Relaxed crystal structures

PdZr2O5 (Cmmm), relaxed in r2SCAN:
{"group": "Cmmm", "cell": {"a": 4.036, "b": 14.181, "c": 4.125}, "sites": [["Pd", "2a", 0, 0, 0], ["O", "2d", 0, 0, 0.5], ["O", "4i", 0, 0.1404, 0], ["Zr", "4j", 0, 0.1584, 0.5], ["O", "4j", 0, 0.3076, 0.5]]}

PdTh2O5 (C2/m), relaxed in r2SCAN:
{"group": "C2/m", "cell": {"a": 6.886, "b": 4.046, "c": 8.359, "beta": 101.1}, "sites": [["Pd", "2a", 0, 0, 0], ["O", "2b", 0, 0.5, 0], ["Th", "4i", 0.6195, 0, 0.3058], ["O", "4i", 0.933, 0, 0.2223], ["O", "4i", 0.3108, 0, 0.4051]]}
